Relaxed structures: P21/m ZrSe3(001) on F-43m BN(100)

2 cells of ZrSe3(001) on 6 of BN(100), with [010] along [001]; the film is strained by +0.0% and −4.0% in the plane and +2.3% along its normal. The learned potential PET-MAD placed the film on the substrate, for up to three pairs of terminations. DFT then relaxed up to 6 Å on each side of the interface, with the rest of the substrate held and the rest of the film rigid, and the same atoms of each slab alone.

The strained slab of P21/m ZrSe3(001) alone (36 Se and 12 Zr atoms), relaxed in r2SCAN+rVV10:
48
Lattice="2.5531 2.5531 0 -7.6592 7.6592 0 0 0 40.32" pbc="T T F"
Se 0.786 1.725 7.316
Se -1.376 3.89 7.321
Se -3.043 5.554 7.316
Se -5.205 7.72 7.321
Zr -0.934 6 8.992
Zr -4.764 9.83 8.992
Se 0.981 4.085 9.944
Se -2.849 7.915 9.944
Se -2.212 4.724 11.018
Se -6.041 8.554 11.018
Zr -0.297 2.808 11.965
Zr -4.126 6.638 11.965
Se -2.351 2.415 13.643
Se -6.181 6.245 13.643
Se 1.75 3.217 13.672
Se -2.08 7.047 13.672
Se -0.554 2.979 16.993
Se -2.118 4.718 16.973
Se -4.383 6.809 16.993
Se -5.947 8.547 16.973
Zr -0.064 5.126 18.675
Zr -3.893 8.956 18.675
Se 1.852 3.212 19.622
Se -1.978 7.042 19.622
Se -1.34 3.853 20.7
Se -5.17 7.683 20.7
Zr 0.575 1.936 21.647
Zr -3.254 5.766 21.647
Se -1.479 1.543 23.326
Se -5.309 5.372 23.326
Se -1.208 6.175 23.354
Se -5.037 10.004 23.354
Se 0.318 2.107 26.675
Se -1.246 3.846 26.655
Se -3.511 5.937 26.675
Se -5.075 7.675 26.655
Zr 0.808 4.254 28.357
Zr -3.021 8.084 28.357
Se -1.106 6.17 29.309
Se -4.935 10 29.309
Se -0.469 2.98 30.369
Se -4.298 6.809 30.369
Zr -2.382 4.892 31.332
Zr -6.212 8.721 31.332
Se 1.895 3.173 33.005
Se -0.275 5.342 33.012
Se -1.935 7.002 33.005
Se -4.105 9.172 33.012

The interface (48 B, 48 N, 36 Se and 12 Zr atoms), relaxed in r2SCAN+rVV10:
144
Lattice="2.5531 2.5531 0 -7.6592 7.6592 0 0 0 56" pbc="T T F"
N -0.002 3.834 6.619
N -2.555 6.387 6.619
N -5.109 8.94 6.619
B -0.996 3.83 7.572
B 0.99 3.831 7.572
B -3.549 6.383 7.572
B -1.563 6.384 7.572
B -6.102 8.936 7.572
B -4.116 8.937 7.572
N -1.277 2.553 8.398
N 1.275 2.553 8.398
N -3.83 5.106 8.398
N -1.278 5.106 8.398
N -6.383 7.659 8.398
N -3.831 7.659 8.398
B 0 0.021 9.321
B 0 2.533 9.322
B -2.553 2.574 9.321
B -5.106 5.127 9.321
B -2.553 5.086 9.322
B -5.106 7.639 9.322
N -0.001 1.276 10.212
N -2.554 3.829 10.212
N -0.001 3.83 10.202
N -5.107 6.383 10.212
N -2.554 6.383 10.202
N -5.107 8.936 10.202
B -1.276 1.276 11.112
B 1.276 1.276 11.112
B -3.83 3.83 11.112
B -1.276 3.83 11.112
B -6.383 6.383 11.112
B -3.83 6.383 11.112
N -1.276 2.553 12.014
N 1.277 2.553 12.014
N -3.83 5.106 12.014
N -1.276 5.106 12.014
N -6.383 7.659 12.014
N -3.83 7.659 12.014
B 0 0 12.917
B -2.553 2.553 12.917
B 0 2.553 12.917
B -5.106 5.106 12.917
B -2.553 5.106 12.917
B -5.106 7.659 12.917
N 0 1.276 13.82
N -2.553 3.83 13.82
N 0 3.83 13.82
N -5.106 6.383 13.82
N -2.553 6.383 13.82
N -5.106 8.936 13.82
B -1.276 1.276 14.722
B 1.276 1.276 14.722
B -3.83 3.83 14.722
B -1.276 3.83 14.722
B -6.383 6.383 14.722
B -3.83 6.383 14.722
N -1.276 2.553 15.625
N 1.277 2.553 15.625
N -3.83 5.106 15.625
N -1.276 5.106 15.625
N -6.383 7.659 15.625
N -3.83 7.659 15.625
B 0 0 16.527
B -2.553 2.553 16.527
B 0 2.553 16.527
B -5.106 5.106 16.527
B -2.553 5.106 16.527
B -5.106 7.659 16.527
N -0.002 1.277 17.43
N -2.553 3.829 17.429
N 0.005 3.829 17.43
N -5.103 6.383 17.431
N -2.551 6.383 17.423
N -5.106 8.936 17.425
B -1.26 3.832 18.33
B 1.264 3.834 18.334
B -3.81 6.388 18.329
B -1.293 6.384 18.327
B -6.366 8.932 18.33
B -3.845 8.936 18.326
N -1.277 2.556 19.247
N 1.275 2.554 19.242
N -3.829 5.107 19.241
N -1.278 5.11 19.246
N -6.382 7.655 19.245
N -3.829 7.664 19.243
B 0 0.276 20.088
B -0.001 2.276 20.086
B -2.554 2.834 20.086
B -2.555 4.83 20.087
B -5.106 5.392 20.088
B -5.104 7.381 20.09
N -0.009 1.278 21.007
N -2.551 3.831 21.008
N -5.11 6.385 21.011
Se -2.911 6.712 23.731
Se -5.075 8.917 23.709
Se 0.918 2.919 23.789
Se -1.238 5.06 23.816
Zr 0.486 0.793 25.424
Zr -3.366 4.63 25.441
Se -1.439 2.71 26.39
Se -5.272 6.542 26.379
Se 1.754 2.076 27.453
Se -2.086 5.904 27.466
Zr -0.167 3.989 28.405
Zr -3.997 7.818 28.405
Se -0.674 1.845 30.112
Se -2.221 3.596 30.084
Se -4.503 5.674 30.112
Se -6.051 7.425 30.084
Se 1.841 2.069 33.413
Se -0.424 4.16 33.433
Se -1.988 5.898 33.413
Se -4.254 7.99 33.433
Zr -2.487 3.754 35.115
Zr -6.317 7.583 35.115
Se -0.571 1.839 36.063
Se -4.401 5.669 36.063
Se -1.21 5.034 37.14
Se -5.04 8.863 37.14
Zr 0.705 3.117 38.087
Zr -3.124 6.946 38.087
Se 0.198 0.973 39.794
Se -1.349 2.723 39.766
Se -3.631 4.802 39.794
Se -5.179 6.553 39.766
Se 0.448 3.288 43.115
Se -1.116 5.026 43.095
Se -3.381 7.117 43.115
Se -4.946 8.856 43.095
Zr -1.615 2.882 44.797
Zr -5.444 6.711 44.797
Se 0.301 0.968 45.75
Se -3.529 4.798 45.75
Se -0.339 4.16 46.809
Se -4.169 7.99 46.809
Zr 1.577 2.243 47.772
Zr -2.253 6.072 47.772
Se -0.528 1.8 49.445
Se -4.358 5.63 49.445
Se -2.699 3.97 49.452
Se -6.528 7.799 49.452
